Relaxed structures: In0.9375Ga0.0625As0.25P0.75/In0.5625Ga0.4375As0.9375P0.0625 on InP(001)

Each layer is strained to the substrate's lattice, and an alloy is one quasirandom cell.

A superlattice of the two layers (As28Ga11In37P20), relaxed in r2SCAN:
96
Lattice="8.3226 0 0 0 8.3226 0 0 0 35.4216" pbc="T T T"
In 8.305 8.302 0.69
In 0.028 4.182 0.806
In 4.141 4.182 0.826
In 4.182 8.299 0.751
P 6.259 8.304 2.201
As 2.065 0.001 2.258
P 2.09 4.165 2.327
P 6.24 4.18 2.261
In 6.229 2.057 3.692
In 6.236 6.266 3.723
In 2.1 2.094 3.808
In 2.095 6.233 3.809
P 8.29 2.084 5.186
P 8.298 6.239 5.202
P 4.201 1.984 5.263
P 4.195 6.343 5.258
In 8.277 0.005 6.647
In 4.21 4.171 6.632
Ga 4.219 8.317 6.619
In 8.268 4.157 6.651
As 2.19 8.313 8.039
P 6.134 8.313 8.049
As 2.084 4.172 8.141
P 6.232 4.171 8.146
In 6.183 2.061 9.549
In 2.137 2.051 9.64
In 6.219 6.262 9.589
In 2.091 6.273 9.681
P 4.191 2.082 11.116
As 8.292 2.063 11.096
P 4.187 6.242 11.118
P 8.288 6.259 11.101
In 4.218 0.002 12.57
In 4.179 4.161 12.582
In 8.303 4.198 12.62
In 8.258 8.283 12.639
P 6.208 0.002 14.141
P 2.1 4.167 14.05
P 6.219 4.158 14.098
As 2.105 8.319 14.09
In 2.118 2.136 15.58
In 6.199 2.097 15.606
In 2.129 6.188 15.586
In 6.191 6.225 15.58
P 0.014 2.108 16.992
P 0 6.215 16.959
P 4.159 6.221 17.137
P 4.138 2.102 17.154
Ga 4.147 4.177 18.446
In 0.028 8.308 18.381
Ga 4.144 8.31 18.389
In 0.021 4.177 18.466
As 6.15 0.001 19.785
As 6.132 4.156 19.866
As 2.182 8.245 19.872
As 2.199 4.246 19.955
In 2.139 2.047 21.409
In 6.183 2.048 21.392
Ga 2.147 6.285 21.355
In 6.196 6.27 21.381
As 0.117 6.259 22.75
As 8.315 2.069 22.889
As 4.06 6.35 22.9
As 4.171 1.958 23.039
In 0.048 4.207 24.379
In 4.131 4.195 24.379
Ga 4.169 8.27 24.439
In 8.315 8.278 24.419
P 6.131 8.207 25.797
As 6.237 4.268 25.887
As 2.186 8.317 25.903
As 2.103 4.159 26
Ga 6.181 6.308 27.237
In 6.181 2.014 27.253
Ga 2.136 2.052 27.303
Ga 2.127 6.266 27.292
As 8.306 6.29 28.512
As 0.095 2.045 28.626
As 4.162 6.26 28.719
As 4.06 2.068 28.832
In 0.03 4.207 30.077
Ga 4.128 4.202 30.132
In 0.036 8.285 30.173
Ga 4.122 8.286 30.174
As 6.156 4.165 31.496
As 6.144 -0.001 31.561
As 2.164 4.277 31.622
As 2.176 8.212 31.683
In 2.114 2.101 33.104
In 6.204 2.108 33.094
Ga 2.127 6.227 33.134
In 6.216 6.217 33.099
As 0.096 6.207 34.541
As 8.316 2.115 34.623
As 4.081 6.216 34.61
As 4.164 2.104 34.693
